Relaxed structures from a DFT study of Ti substituting for Si at the coincidence interface of C54 TiSi2(001) with Ru(0001)

They can include metastable forms and reference structures, such as a clean host or a free molecule. Learned potentials proposed many of the starting structures, and made any amorphous part.

A slab (Ru48Si55Ti29), relaxed in r2SCAN with the first 24 atoms held:
132
Lattice="9.5153 0 0 4.7153 8.2648 0 0 0 34.15" pbc="T T F"
Ru 4.803 2.753 12.722
Ru 9.56 2.753 12.722
Ru 7.16 6.886 12.722
Ru 11.917 6.886 12.722
Ru 0.071 0.02 12.765
Ru 4.828 0.02 12.765
Ru 2.451 1.391 12.802
Ru 7.209 1.391 12.802
Ru 2.429 4.152 12.765
Ru 7.186 4.152 12.765
Ru 4.808 5.523 12.802
Ru 9.566 5.523 12.802
Si 1.7 2.829 14.694
Si 6.458 2.829 14.694
Si 4.114 4.127 14.698
Si 8.872 4.127 14.698
Si 4.057 6.962 14.694
Si 8.815 6.962 14.694
Si 6.471 8.259 14.698
Si 11.229 8.259 14.698
Ti 4.128 1.396 14.869
Ti 8.885 1.396 14.869
Ti 6.485 5.529 14.869
Ti 11.243 5.529 14.869
Ru 1.663 0.004 6.504
Ru 6.421 0.004 6.504
Ru 4.032 1.383 6.506
Ru 8.79 1.383 6.506
Ru 1.649 2.765 6.504
Ru 6.407 2.764 6.504
Ru 4.021 4.136 6.504
Ru 8.779 4.136 6.504
Ru 6.39 5.515 6.506
Ru 11.147 5.515 6.506
Ru 4.007 6.897 6.504
Ru 8.765 6.897 6.504
Ru 0.073 0.011 8.525
Ru 4.831 0.011 8.525
Ru 2.446 1.387 8.524
Ru 7.203 1.387 8.525
Ru 4.816 2.761 8.523
Ru 9.574 2.761 8.523
Ru 2.431 4.144 8.525
Ru 7.188 4.144 8.525
Ru 4.803 5.519 8.525
Ru 9.561 5.519 8.524
Ru 7.174 6.894 8.523
Ru 11.931 6.894 8.523
Ru 1.664 0.004 10.62
Ru 6.421 0.004 10.62
Ru 4.026 1.385 10.639
Ru 8.784 1.384 10.639
Ru 1.639 2.765 10.62
Ru 6.397 2.765 10.62
Ru 4.021 4.136 10.62
Ru 8.779 4.136 10.62
Ru 6.384 5.517 10.639
Ru 11.142 5.517 10.638
Ru 3.997 6.897 10.62
Ru 8.754 6.897 10.62
Si 0.666 0.799 16.947
Si 5.423 0.8 16.948
Ti 5.358 3.55 16.915
Ti 10.118 3.552 16.918
Si 3.022 4.931 16.948
Si 7.782 4.932 16.946
Ti 7.717 7.683 16.918
Ti 12.476 7.683 16.914
Si 2.936 2.163 16.96
Si 7.693 2.164 16.957
Si 5.293 6.297 16.956
Si 10.051 6.299 16.959
Si 3.05 0.811 19.086
Si 7.806 0.809 19.073
Si 5.327 2.159 19.078
Si 10.095 2.151 19.076
Ti 2.991 3.547 19.086
Ti 7.752 3.546 19.082
Si 5.402 4.939 19.073
Si 10.159 4.942 19.085
Si 7.693 6.287 19.076
Si 12.448 6.287 19.076
Ti 5.349 7.676 19.082
Ti 10.109 7.68 19.089
Si 4.159 0.067 21.216
Si 8.922 0.078 21.204
Ti 1.81 1.481 21.221
Ti 6.566 1.467 21.195
Si 4.212 2.899 21.229
Si 8.971 2.874 21.209
Si 6.52 4.222 21.201
Si 11.28 4.238 21.215
Ti 4.166 5.607 21.205
Ti 8.921 5.612 21.221
Si 6.569 7.006 21.218
Si 11.327 6.997 21.232
Si 6.526 0.078 23.343
Ti 4.194 1.476 23.317
Ti 8.954 1.468 23.32
Si 6.591 2.865 23.298
Si 8.917 4.206 23.347
Ti 6.552 5.603 23.331
Si 4.175 7.012 23.331
Si 1.81 0.077 23.36
Si 1.815 2.904 23.356
Si 4.094 4.252 23.411
Ti 11.319 5.609 23.389
Si 8.974 6.988 23.404
Si 7.702 2.117 25.442
Si 2.969 2.278 25.365
Ti 5.419 3.477 25.421
Si 5.156 6.11 25.378
Si 0.596 0.705 25.462
Si 5.389 0.827 25.475
Ti 10.06 3.452 25.517
Si 7.77 4.956 25.459
Ti 12.435 7.704 25.484
Si 10.131 6.22 25.57
Ti 7.712 7.697 25.554
Ti 2.988 5.076 26.53
Ti 4.951 7.408 27.543
Si 7.777 0.939 27.608
Si 10.138 1.803 27.63
Ti 7.889 3.592 27.553
Ti 9.775 7.817 27.618
Si 5.664 2.176 27.724
Si 7.345 6.151 27.691
Ti 3.159 2.659 27.84
Si 5.289 4.586 27.751
Si 10.497 4.134 28.014
Si 2.554 0.164 28.162
Si 12.068 7.005 28.248

A slab (Ru48Si55Ti29), relaxed in r2SCAN with the first 24 atoms held:
132
Lattice="9.5153 0 0 4.7153 8.2648 0 0 0 34.15" pbc="T T F"
Ru 4.803 2.753 12.722
Ru 9.56 2.753 12.722
Ru 7.16 6.886 12.722
Ru 11.917 6.886 12.722
Ru 0.071 0.02 12.765
Ru 4.828 0.02 12.765
Ru 2.451 1.391 12.802
Ru 7.209 1.391 12.802
Ru 2.429 4.152 12.765
Ru 7.186 4.152 12.765
Ru 4.808 5.523 12.802
Ru 9.566 5.523 12.802
Si 1.7 2.829 14.694
Si 6.458 2.829 14.694
Si 4.114 4.127 14.698
Si 8.872 4.127 14.698
Si 4.057 6.962 14.694
Si 8.815 6.962 14.694
Si 6.471 8.259 14.698
Si 11.229 8.259 14.698
Ti 4.128 1.396 14.869
Ti 8.885 1.396 14.869
Ti 6.485 5.529 14.869
Ti 11.243 5.529 14.869
Ti 11.93 6.901 4.783
Ru 6.373 0.091 6.448
Ru 4.1 6.898 6.448
Ru 4.049 1.393 6.499
Ru 8.796 1.399 6.496
Ru 1.632 2.779 6.498
Ru 6.391 2.755 6.498
Ru 4.029 4.124 6.496
Ru 8.794 4.127 6.497
Ru 11.102 5.437 6.453
Ru 6.388 5.538 6.5
Ru 8.749 6.899 6.495
Ru 6.381 8.251 6.497
Ru 0.071 0.028 8.535
Ru 4.817 0.002 8.536
Ru 2.445 1.389 8.526
Ru 7.217 1.396 8.536
Ru 4.821 2.754 8.527
Ru 9.578 2.771 8.525
Ru 2.446 4.139 8.538
Ru 7.189 4.145 8.527
Ru 4.8 5.504 8.536
Ru 9.549 5.531 8.535
Ru 7.164 6.896 8.526
Ru 11.932 6.895 8.527
Ru 1.666 0.008 10.62
Ru 6.418 0.01 10.61
Ru 4.024 1.386 10.638
Ru 8.782 1.382 10.65
Ru 1.64 2.764 10.62
Ru 6.398 2.768 10.62
Ru 4.02 4.139 10.63
Ru 8.777 4.138 10.62
Ru 6.384 5.515 10.639
Ru 11.14 5.516 10.633
Ru 4.003 6.898 10.612
Ru 8.755 6.896 10.631
Si 0.666 0.796 16.947
Si 5.424 0.798 16.946
Ti 5.359 3.55 16.915
Ti 10.114 3.547 16.916
Si 3.022 4.927 16.946
Si 7.781 4.928 16.948
Ti 7.717 7.681 16.916
Ti 12.473 7.68 16.915
Si 2.934 2.162 16.959
Si 7.691 2.163 16.958
Si 5.292 6.293 16.959
Si 10.05 6.292 16.958
Si 3.047 0.806 19.083
Si 7.802 0.806 19.077
Si 10.091 2.149 19.075
Si 5.329 2.152 19.075
Ti 2.991 3.544 19.086
Ti 7.748 3.542 19.088
Si 5.407 4.939 19.081
Si 10.161 4.939 19.08
Si 7.693 6.282 19.076
Si 12.452 6.283 19.072
Ti 5.351 7.676 19.084
Ti 10.105 7.677 19.08
Si 4.168 0.079 21.211
Si 8.925 0.085 21.204
Ti 1.809 1.475 21.217
Ti 6.565 1.481 21.208
Si 4.215 2.876 21.222
Si 8.972 2.874 21.216
Si 6.518 4.209 21.223
Si 11.277 4.206 21.212
Ti 4.163 5.598 21.212
Ti 8.923 5.606 21.215
Si 6.57 6.998 21.217
Si 11.324 7.003 21.203
Si 1.793 0.078 23.342
Si 6.542 0.078 23.317
Ti 4.186 1.47 23.334
Ti 8.939 1.475 23.334
Ti 11.315 5.605 23.321
Si 4.187 7.002 23.315
Si 1.826 2.884 23.36
Si 6.587 2.876 23.366
Si 4.147 4.205 23.379
Si 8.91 4.201 23.353
Ti 6.568 5.606 23.355
Si 8.96 6.998 23.36
Si 10.089 6.233 25.443
Si 5.319 6.302 25.431
Ti 12.491 7.667 25.437
Si 5.382 0.717 25.457
Si 0.629 0.836 25.465
Si 7.723 2.111 25.484
Si 2.994 2.159 25.466
Ti 10.126 3.56 25.526
Si 7.785 4.927 25.533
Si 2.962 4.979 25.527
Ti 7.696 7.665 25.513
Ti 5.36 3.513 25.564
Si 7.782 0.762 27.58
Si 2.98 0.938 27.573
Si 5.36 1.854 27.613
Si 10.066 2.092 27.581
Ti 3.044 3.539 27.572
Ti 7.63 3.473 27.598
Si 5.332 5.169 27.551
Si 12.422 6.28 27.649
Ti 10.04 7.503 27.553
Ti 5.351 7.713 27.554
Si 7.69 6.121 27.66
